Relaxed structures: Fm-3m Au(100) on P42/m PdS(001)

10 cells of Au(100) on 2 of PdS(001), with [021] along [110]; the film is strained by −0.8% and −0.8% in the plane and +1.3% along its normal. The learned potential PET-MAD placed the film on the substrate, for up to three pairs of terminations. DFT then relaxed up to 6 Å on each side of the interface, with the rest of the substrate held and the rest of the film rigid, and the same atoms of each slab alone.

The strained slab of Fm-3m Au(100) alone (Au60), relaxed in r2SCAN+rVV10:
60
Lattice="6.4478 6.4478 0 -6.4478 6.4478 0 0 0 24" pbc="T T F"
Au 1.204 2.411 6.809
Au -1.375 3.702 6.81
Au -3.954 4.992 6.81
Au 2.495 4.99 6.81
Au -0.084 6.281 6.81
Au -2.664 7.571 6.81
Au 3.783 7.57 6.81
Au 1.205 8.861 6.81
Au -1.374 10.15 6.81
Au -0.086 12.729 6.81
Au -0.732 1.769 8.855
Au 0.558 4.348 8.854
Au -2.021 5.638 8.855
Au 4.426 5.638 8.856
Au -4.601 6.928 8.856
Au 1.847 6.928 8.855
Au -0.732 8.217 8.856
Au -3.311 9.507 8.856
Au 3.137 9.507 8.856
Au 0.557 10.797 8.856
Au 1.201 2.419 10.951
Au -1.378 3.709 10.95
Au -3.958 4.998 10.951
Au 2.49 4.998 10.951
Au -0.089 6.287 10.951
Au -2.668 7.577 10.951
Au 3.779 7.578 10.951
Au 1.2 8.867 10.951
Au -1.379 10.157 10.951
Au -0.089 12.736 10.951
Au -0.736 1.776 13.045
Au 0.554 4.356 13.045
Au -2.025 5.645 13.045
Au 4.423 5.645 13.045
Au -4.604 6.935 13.045
Au 1.843 6.935 13.045
Au -0.736 8.224 13.045
Au -3.315 9.514 13.045
Au 3.133 9.514 13.045
Au 0.554 10.803 13.045
Au 1.192 2.411 15.142
Au -1.387 3.7 15.142
Au -3.967 4.99 15.142
Au 2.481 4.99 15.142
Au -0.098 6.279 15.142
Au -2.677 7.569 15.142
Au 3.771 7.569 15.142
Au 1.192 8.859 15.142
Au -1.387 10.148 15.142
Au -0.098 12.727 15.142
Au -0.741 1.766 17.214
Au 0.549 4.346 17.214
Au -2.031 5.635 17.214
Au 4.417 5.635 17.214
Au -4.61 6.925 17.214
Au 1.838 6.925 17.214
Au -0.741 8.214 17.214
Au -3.32 9.504 17.214
Au 3.128 9.504 17.214
Au 0.548 10.793 17.214
